Relaxed crystal structures

Sc4As3Te (Cmmm), relaxed in r2SCAN:
{"group": "Cmmm", "cell": {"a": 7.914, "b": 11.142, "c": 3.931}, "sites": [["Sc", "4g", 0.2698, 0, 0], ["Sc", "4j", 0, 0.2591, 0.5], ["As", "2c", 0.5, 0, 0.5], ["As", "4e", 0.25, 0.25, 0], ["Te", "2d", 0, 0, 0.5]]}

LiSc2Te3 (Immm), relaxed in r2SCAN:
{"group": "Immm", "cell": {"a": 4.14, "b": 5.889, "c": 12.601}, "sites": [["Li", "2a", 0, 0, 0], ["Sc", "4i", 0, 0, 0.3348], ["Te", "2d", 0.5, 0, 0.5], ["Te", "4j", 0.5, 0, 0.1679]]}

LiSc3Te4 (I4/mmm), relaxed in r2SCAN:
{"group": "I4/mmm", "cell": {"a": 5.877, "c": 11.789}, "sites": [["Li", "2a", 0, 0, 0], ["Sc", "2b", 0, 0, 0.5], ["Sc", "4d", 0, 0.5, 0.25], ["Te", "4c", 0, 0.5, 0], ["Te", "4e", 0, 0, 0.2486]]}

BiSc5Te4 (Immm), relaxed in r2SCAN:
{"group": "Immm", "cell": {"a": 4.177, "b": 5.908, "c": 20.919}, "sites": [["Bi", "2a", 0, 0, 0], ["Sc", "2d", 0.5, 0, 0.5], ["Sc", "4j", 0.5, 0, 0.1006], ["Sc", "4j", 0.5, 0, 0.2999], ["Te", "4i", 0, 0, 0.2006], ["Te", "4i", 0, 0, 0.3997]]}

Sc6RhTe2 (P-62m), relaxed in r2SCAN:
{"group": "P-62m", "cell": {"a": 7.769, "c": 3.795}, "sites": [["Sc", "3f", 0.391, 0, 0], ["Sc", "3g", 0.7591, 0, 0.5], ["Rh", "1a", 0, 0, 0], ["Te", "2d", "1/3", "2/3", 0.5]]}
